Relaxed structures from a DFT study of these cases:
- O in place of one Si atom in the top plane of the Si-terminated MnP-type RhSi(011) surface; axes b < a < c
- O in place of one Si atom 1.4 Å below the Si-terminated MnP-type RhSi(011) surface; axes b < a < c
- O in place of one Si atom 2.6 Å below the Si-terminated MnP-type RhSi(011) surface; axes b < a < c
- O in place of one Si atom 4.2 Å below the Si-terminated MnP-type RhSi(011) surface; axes b < a < c

They can include metastable forms, forms that only their symmetry keeps from distorting, and reference structures, such as a clean host or a free molecule. Many lattices were held, and may come from another functional. Learned potentials proposed many of the starting structures, and made any amorphous part.

A slab (1 O, 32 Rh and 31 Si atoms), relaxed in rev-vdW-DF2 with the first 20 atoms held:
64
Lattice="9.0261 0 0 -2.1576 8.7645 0 0 0 23.6" pbc="T T F"
Si 0.008 1.305 5.5
Si 6.682 4.062 5.5
Si 3.442 5.688 5.5
Si 1.09 8.444 5.5
Rh -0.078 3.615 6.226
Rh 4.418 3.594 6.226
Rh -1.174 7.976 6.226
Rh 3.356 7.998 6.226
Rh 2.271 1.739 6.491
Rh 6.801 1.761 6.491
Rh 1.209 6.143 6.491
Rh 5.705 6.121 6.491
Si 4.537 1.292 7.217
Si 2.185 4.05 7.217
Si -1.054 5.675 7.217
Si 5.619 8.432 7.217
Si 1.077 0.468 8.293
Si 7.751 3.225 8.293
Si 4.511 4.85 8.293
Si 2.159 7.607 8.293
Rh 1.012 2.773 9.049
Rh -0.09 7.112 9.049
Rh 5.503 2.732 9.057
Rh 4.456 7.153 9.05
Rh 3.341 0.882 9.274
Rh 7.897 0.924 9.271
Rh 2.311 5.303 9.275
Rh 6.783 5.257 9.292
Si 5.632 0.444 9.985
Si 3.263 3.188 10.006
Si 0.045 4.828 9.989
Si 6.698 7.575 10.011
Si -0.202 2.375 11.1
Si 5.583 4.016 11.107
Si 3.245 6.763 11.102
Si -0.012 8.396 11.097
Rh 2.053 1.948 11.845
Rh 6.556 1.911 11.812
Rh 0.971 6.294 11.785
Rh 5.498 6.328 11.844
Rh 4.4 0.067 11.999
Rh 8.961 0.08 12.027
Rh 7.842 4.444 12.018
Rh 3.365 4.471 12.04
Si 4.315 2.343 12.783
Si 1.093 4.011 12.764
Si -1.247 6.751 12.787
Si 4.514 8.383 12.794
Si 6.772 3.159 13.936
Si 1.268 7.513 13.915
Si 0.996 1.463 14.025
Si 4.377 5.778 13.993
Rh 7.71 0.974 14.527
Rh 2.045 5.397 14.477
Rh 3.356 1.012 14.583
Rh 6.755 5.467 14.581
Rh 4.598 3.486 14.758
Rh -0.061 3.588 14.754
Rh -0.99 7.946 14.794
Rh 3.474 7.904 14.872
O 1.662 2.392 15.28
Si 5.745 7.474 15.286
Si 5.529 1.44 15.417
Si -0.048 5.857 15.425

A slab (1 O, 32 Rh and 31 Si atoms), relaxed in rev-vdW-DF2 with the first 20 atoms held:
64
Lattice="9.0261 0 0 -2.1576 8.7645 0 0 0 23.6" pbc="T T F"
Si 0.008 1.305 5.5
Si 6.682 4.062 5.5
Si 3.442 5.688 5.5
Si 1.09 8.444 5.5
Rh -0.078 3.615 6.226
Rh 4.418 3.594 6.226
Rh -1.174 7.976 6.226
Rh 3.356 7.998 6.226
Rh 2.271 1.739 6.491
Rh 6.801 1.761 6.491
Rh 1.209 6.143 6.491
Rh 5.705 6.121 6.491
Si 4.537 1.292 7.217
Si 2.185 4.05 7.217
Si -1.054 5.675 7.217
Si 5.619 8.432 7.217
Si 1.077 0.468 8.293
Si 7.751 3.225 8.293
Si 4.511 4.85 8.293
Si 2.159 7.607 8.293
Rh 1.01 2.778 9.043
Rh 4.46 7.154 9.046
Rh 5.497 2.738 9.059
Rh -0.091 7.112 9.056
Rh 3.344 0.877 9.258
Rh 7.901 0.931 9.273
Rh 2.309 5.308 9.27
Rh 6.783 5.257 9.29
Si 5.635 0.454 9.985
Si 3.244 3.179 10.014
Si 0.048 4.823 9.993
Si 6.695 7.577 9.996
Si -0.183 2.399 11.142
Si 5.566 4.043 11.098
Si 3.223 6.784 11.088
Si -0.004 8.418 11.104
Rh 6.55 1.935 11.806
Rh 2.097 1.974 11.811
Rh 0.955 6.289 11.772
Rh 5.476 6.359 11.826
Rh 4.398 0.073 12.003
Rh 8.954 0.12 11.955
Rh 3.342 4.506 12.029
Rh 7.816 4.465 12
Si -1.259 6.805 12.741
Si 4.296 2.367 12.758
Si 1.107 3.947 12.842
Si 4.549 8.446 12.76
Si 6.621 3.248 13.894
Si 4.283 5.823 13.946
Si 1.185 7.56 13.864
Rh 3.317 1.042 14.504
Rh 1.978 5.467 14.462
Rh 6.632 5.61 14.477
Rh 7.672 1.087 14.575
Rh -0.284 3.74 14.679
Rh -1.048 8.101 14.723
Rh 4.462 3.524 14.766
Rh 3.434 7.972 14.774
Si 0.944 1.822 14.992
Si 5.688 7.584 15.254
Si 5.507 1.504 15.4
Si -0.151 5.96 15.414
O 2.261 2.153 15.918

A slab (1 O, 32 Rh and 31 Si atoms), relaxed in rev-vdW-DF2 with the first 20 atoms held:
64
Lattice="9.0261 0 0 -2.1576 8.7645 0 0 0 23.6" pbc="T T F"
Si 0.008 1.305 5.5
Si 6.682 4.062 5.5
Si 3.442 5.688 5.5
Si 1.09 8.444 5.5
Rh -0.078 3.615 6.226
Rh 4.418 3.594 6.226
Rh -1.174 7.976 6.226
Rh 3.356 7.998 6.226
Rh 2.271 1.739 6.491
Rh 6.801 1.761 6.491
Rh 1.209 6.143 6.491
Rh 5.705 6.121 6.491
Si 4.537 1.292 7.217
Si 2.185 4.05 7.217
Si -1.054 5.675 7.217
Si 5.619 8.432 7.217
Si 1.077 0.468 8.293
Si 7.751 3.225 8.293
Si 4.511 4.85 8.293
Si 2.159 7.607 8.293
Rh 1.015 2.777 9.048
Rh 4.467 7.15 9.039
Rh 5.498 2.739 9.059
Rh -0.1 7.122 9.067
Rh 3.348 0.871 9.257
Rh 7.897 0.936 9.261
Rh 2.308 5.312 9.265
Rh 6.784 5.262 9.299
Si 5.647 0.449 9.975
Si 3.253 3.181 10.003
Si 0.043 4.823 9.988
Si 6.687 7.581 10.012
Si -0.186 2.386 11.139
Si 5.588 4.042 11.102
Si 3.25 6.774 11.086
Si -0.012 8.424 11.129
Rh 6.56 1.931 11.798
Rh 2.099 1.983 11.798
Rh 0.963 6.293 11.769
Rh 5.489 6.35 11.862
Rh 4.419 0.052 11.966
Rh 8.948 0.111 11.969
Rh 3.365 4.499 12.019
Rh 7.833 4.47 12.021
Si 4.315 2.352 12.735
Si 1.118 3.993 12.748
Si -1.239 6.848 12.821
Si 4.524 8.419 12.811
Si 6.641 3.203 13.905
Si 1.308 7.399 13.865
Si 4.331 5.779 13.99
Rh 3.35 0.916 14.394
Rh 6.687 5.534 14.504
Rh 7.613 1.039 14.551
Rh -0.161 3.609 14.624
Rh 2.053 5.281 14.594
Rh 4.369 3.494 14.774
Rh 3.471 7.856 14.876
Rh -0.93 7.992 14.942
Si 1.931 2.71 15.169
Si 5.439 1.441 15.322
Si 5.776 7.548 15.278
Si -0.118 5.829 15.378
O 1.69 1.187 15.821

A slab (1 O, 32 Rh and 31 Si atoms), relaxed in rev-vdW-DF2 with the first 20 atoms held:
64
Lattice="9.0261 0 0 -2.1576 8.7645 0 0 0 23.6" pbc="T T F"
Si 0.008 1.305 5.5
Si 6.682 4.062 5.5
Si 3.442 5.688 5.5
Si 1.09 8.444 5.5
Rh -0.078 3.615 6.226
Rh 4.418 3.594 6.226
Rh -1.174 7.976 6.226
Rh 3.356 7.998 6.226
Rh 2.271 1.739 6.491
Rh 6.801 1.761 6.491
Rh 1.209 6.143 6.491
Rh 5.705 6.121 6.491
Si 4.537 1.292 7.217
Si 2.185 4.05 7.217
Si -1.054 5.675 7.217
Si 5.619 8.432 7.217
Si 1.077 0.468 8.293
Si 7.751 3.225 8.293
Si 4.511 4.85 8.293
Si 2.159 7.607 8.293
Rh 5.493 2.745 9.039
Rh 4.472 7.148 9.046
Rh 1.02 2.77 9.065
Rh -0.099 7.127 9.07
Rh 3.343 0.877 9.285
Rh 7.9 0.934 9.253
Rh 2.314 5.308 9.268
Rh 6.788 5.266 9.298
Si 5.655 0.445 9.949
Si 3.243 3.178 10.024
Si 0.049 4.822 9.97
Si 6.69 7.594 10.027
Si -0.159 2.37 11.143
Si 5.577 4.052 11.08
Si 3.262 6.773 11.101
Si -0.014 8.442 11.138
Rh 6.57 1.928 11.737
Rh 0.968 6.304 11.748
Rh 4.432 0.054 11.931
Rh 2.094 1.981 11.947
Rh 5.496 6.346 11.863
Rh 8.941 0.111 12.009
Rh 3.368 4.488 12.025
Rh 7.837 4.462 11.998
Si 4.381 2.347 12.703
Si 1.047 4.041 12.759
Si -1.234 6.814 12.778
Si 4.535 8.459 12.856
Si 6.678 3.113 13.863
Si 1.34 7.365 13.884
Si 4.352 5.754 14.002
Rh 3.511 0.874 14.412
Rh 6.71 5.479 14.478
Si 2.016 2.596 14.6
Rh 2.081 5.193 14.582
Rh -0.254 3.6 14.746
Rh 7.757 0.991 14.791
Rh 4.485 3.447 14.751
Rh -0.896 7.945 14.827
Rh 3.527 7.84 14.9
O 0.734 1.735 15.307
Si 5.804 7.45 15.282
Si 5.531 1.418 15.432
Si -0.08 5.831 15.384

A slab (1 O, 32 Rh and 31 Si atoms), relaxed in rev-vdW-DF2 with the first 20 atoms held:
64
Lattice="9.0261 0 0 -2.1576 8.7645 0 0 0 23.6" pbc="T T F"
Si 0.008 1.305 5.5
Si 6.682 4.062 5.5
Si 3.442 5.688 5.5
Si 1.09 8.444 5.5
Rh -0.078 3.615 6.226
Rh 4.418 3.594 6.226
Rh -1.174 7.976 6.226
Rh 3.356 7.998 6.226
Rh 2.271 1.739 6.491
Rh 6.801 1.761 6.491
Rh 1.209 6.143 6.491
Rh 5.705 6.121 6.491
Si 4.537 1.292 7.217
Si 2.185 4.05 7.217
Si -1.054 5.675 7.217
Si 5.619 8.432 7.217
Si 1.077 0.468 8.293
Si 7.751 3.225 8.293
Si 4.511 4.85 8.293
Si 2.159 7.607 8.293
Rh 1.011 2.778 9.048
Rh 4.461 7.153 9.042
Rh 5.5 2.739 9.055
Rh -0.093 7.117 9.07
Rh 3.346 0.875 9.264
Rh 7.902 0.932 9.266
Rh 2.31 5.311 9.266
Rh 6.788 5.26 9.304
Si 5.65 0.454 9.963
Si 3.248 3.178 10.005
Si 0.049 4.824 9.994
Si 6.688 7.578 10.01
Si -0.178 2.383 11.145
Si 5.581 4.051 11.092
Si 3.238 6.785 11.09
Si -0.02 8.423 11.123
Rh 6.557 1.939 11.789
Rh 2.101 1.973 11.815
Rh 0.967 6.301 11.788
Rh 4.405 0.079 11.944
Rh 5.48 6.356 11.85
Rh 8.938 0.119 11.969
Rh 3.356 4.505 11.996
Rh 7.846 4.467 12.03
Si 4.318 2.398 12.723
Si 1.093 3.958 12.78
Si -1.25 6.837 12.774
Si 4.5 8.429 12.805
Si 6.651 3.211 13.866
Si 1.286 7.478 13.88
Si 4.331 5.827 13.982
Rh 3.381 1.023 14.411
Rh 7.611 1.051 14.533
Rh 2.057 5.264 14.528
Rh 6.692 5.535 14.49
Rh -0.235 3.587 14.702
Rh 4.472 3.556 14.792
Rh -0.92 7.979 14.81
Rh 3.445 7.894 14.884
Si 2.174 2.889 15.201
Si 5.77 7.551 15.232
Si 5.472 1.471 15.359
Si -0.106 5.855 15.36
O 0.853 2.302 15.958

A slab (1 O, 32 Rh and 31 Si atoms), relaxed in rev-vdW-DF2 with the first 20 atoms held:
64
Lattice="9.0261 0 0 -2.1576 8.7645 0 0 0 23.6" pbc="T T F"
Si 0.008 1.305 5.5
Si 6.682 4.062 5.5
Si 3.442 5.688 5.5
Si 1.09 8.444 5.5
Rh -0.078 3.615 6.226
Rh 4.418 3.594 6.226
Rh -1.174 7.976 6.226
Rh 3.356 7.998 6.226
Rh 2.271 1.739 6.491
Rh 6.801 1.761 6.491
Rh 1.209 6.143 6.491
Rh 5.705 6.121 6.491
Si 4.537 1.292 7.217
Si 2.185 4.05 7.217
Si -1.054 5.675 7.217
Si 5.619 8.432 7.217
Si 1.077 0.468 8.293
Si 7.751 3.225 8.293
Si 4.511 4.85 8.293
Si 2.159 7.607 8.293
Rh 1.015 2.787 9.042
Rh 5.488 2.744 9.068
Rh -0.08 7.107 9.069
Rh 4.455 7.138 9.068
Rh 7.916 0.917 9.243
Rh 3.342 0.888 9.294
Rh 2.302 5.299 9.296
Rh 6.775 5.257 9.275
Si 5.65 0.442 9.895
Si 0.024 4.834 10.018
Si 6.709 7.569 10.004
Si 3.27 3.202 10.073
Si -0.172 2.383 11.101
Si 5.591 3.998 11.149
Si 3.205 6.715 11.099
Si -0.02 8.436 11.09
Rh 6.629 1.827 11.642
Rh 2.014 1.994 11.814
Rh 5.505 6.322 11.818
Rh 4.425 0.027 11.94
Rh 0.912 6.353 11.853
Rh 8.981 0.074 12.042
Rh 7.846 4.423 12.006
Rh 3.356 4.536 12.089
O 4.702 2.067 12.571
Si 4.588 8.38 12.683
Si 1.087 4.028 12.819
Si -1.323 6.723 12.82
Si 0.92 1.571 13.95
Si 4.28 5.906 13.972
Si 1.048 7.714 13.956
Si 5.047 1.726 14.203
Rh 7.557 1.212 14.372
Rh 1.989 5.488 14.512
Rh 3.289 8.113 14.572
Rh 6.563 5.595 14.674
Rh -1.218 8.059 14.793
Rh -0.085 3.657 14.866
Rh 2.981 1.169 15.073
Rh 4.368 3.804 15.057
Si 6.644 3.289 15.173
Si -0.193 5.991 15.329
Si 5.514 7.73 15.32
Si 2.148 3.281 15.506

A slab (1 O, 32 Rh and 31 Si atoms), relaxed in rev-vdW-DF2 with the first 20 atoms held:
64
Lattice="9.0261 0 0 -2.1576 8.7645 0 0 0 23.6" pbc="T T F"
Si 0.008 1.305 5.5
Si 6.682 4.062 5.5
Si 3.442 5.688 5.5
Si 1.09 8.444 5.5
Rh -0.078 3.615 6.226
Rh 4.418 3.594 6.226
Rh -1.174 7.976 6.226
Rh 3.356 7.998 6.226
Rh 2.271 1.739 6.491
Rh 6.801 1.761 6.491
Rh 1.209 6.143 6.491
Rh 5.705 6.121 6.491
Si 4.537 1.292 7.217
Si 2.185 4.05 7.217
Si -1.054 5.675 7.217
Si 5.619 8.432 7.217
Si 1.077 0.468 8.293
Si 7.751 3.225 8.293
Si 4.511 4.85 8.293
Si 2.159 7.607 8.293
Rh 1.028 2.773 9.04
Rh 5.485 2.755 9.106
Rh -0.084 7.118 9.071
Rh 4.453 7.141 9.072
Rh 3.344 0.893 9.296
Rh 7.902 0.916 9.257
Rh 6.783 5.248 9.277
Rh 2.308 5.297 9.284
Si 5.627 0.439 9.977
Si 0.038 4.833 9.974
Si 6.698 7.555 9.994
Si 3.263 3.196 10.073
Si -0.18 2.37 11.053
Si 3.186 6.768 11.097
Si -0.005 8.449 11.103
Si 5.533 4.015 11.186
Rh 6.66 1.812 11.702
Rh 2.004 2.008 11.803
Rh 0.91 6.32 11.812
Rh 5.462 6.339 11.822
Rh 4.428 0.029 11.999
Rh 8.942 0.082 12.01
Rh 7.827 4.421 11.969
Rh 3.272 4.569 12.064
O 5.148 2.983 12.611
Si -1.307 6.748 12.741
Si 4.508 8.389 12.742
Si 1.051 4.037 12.778
Si 0.808 1.527 13.906
Si 6.426 3.265 13.897
Si 1.073 7.633 13.922
Si 4.236 5.815 14.006
Rh 7.508 1.099 14.443
Rh 3.125 1.167 14.487
Rh 1.955 5.423 14.536
Rh 6.579 5.534 14.502
Rh -0.212 3.604 14.696
Rh -1.21 8.04 14.737
Rh 3.291 8.007 14.722
Rh 4.329 3.682 15.186
Si 5.302 1.552 15.305
Si 2.088 3.152 15.288
Si -0.24 5.921 15.303
Si 5.558 7.573 15.27

A slab (1 O, 32 Rh and 31 Si atoms), relaxed in rev-vdW-DF2 with the first 20 atoms held:
64
Lattice="9.0261 0 0 -2.1576 8.7645 0 0 0 23.6" pbc="T T F"
Si 0.008 1.305 5.5
Si 6.682 4.062 5.5
Si 3.442 5.688 5.5
Si 1.09 8.444 5.5
Rh -0.078 3.615 6.226
Rh 4.418 3.594 6.226
Rh -1.174 7.976 6.226
Rh 3.356 7.998 6.226
Rh 2.271 1.739 6.491
Rh 6.801 1.761 6.491
Rh 1.209 6.143 6.491
Rh 5.705 6.121 6.491
Si 4.537 1.292 7.217
Si 2.185 4.05 7.217
Si -1.054 5.675 7.217
Si 5.619 8.432 7.217
Si 1.077 0.468 8.293
Si 7.751 3.225 8.293
Si 4.511 4.85 8.293
Si 2.159 7.607 8.293
Rh 5.503 2.694 8.946
Rh -0.1 7.126 9.049
Rh 1.017 2.776 9.068
Rh 4.444 7.137 9.078
Rh 6.762 5.256 9.17
Rh 3.325 0.9 9.283
Rh 7.898 0.906 9.267
Rh 2.303 5.277 9.296
Si 5.621 0.463 9.962
Si -0.027 4.833 9.993
Si 6.666 7.526 10.003
Si 3.336 3.203 10.053
Si -0.274 2.417 11.048
Si 3.112 6.811 11.064
Si -0.085 8.479 11.08
O 4.736 3.504 11.209
Rh 6.557 1.857 11.756
Rh 1.978 2.043 11.829
Rh 0.839 6.372 11.757
Rh 5.342 6.434 11.86
Rh 4.335 0.102 11.973
Rh 8.894 0.134 12.009
Rh 7.81 4.417 12.047
Rh 3.133 4.654 12.12
Si 4.3 2.418 12.601
Si -1.368 6.758 12.727
Si 0.965 4.115 12.842
Si 4.448 8.453 12.781
Si 6.699 3.162 13.854
Si 1.077 7.546 13.917
Si 0.818 1.472 13.952
Si 4.221 5.889 13.97
Rh 3.164 1.12 14.443
Rh 6.581 5.482 14.475
Rh 7.588 0.996 14.585
Rh 4.413 3.601 14.605
Rh 1.982 5.382 14.675
Rh -1.198 7.973 14.743
Rh -0.137 3.563 14.83
Rh 3.285 7.976 14.784
Si 5.372 1.531 15.254
Si 2.165 3.099 15.311
Si -0.229 5.894 15.326
Si 5.571 7.504 15.322
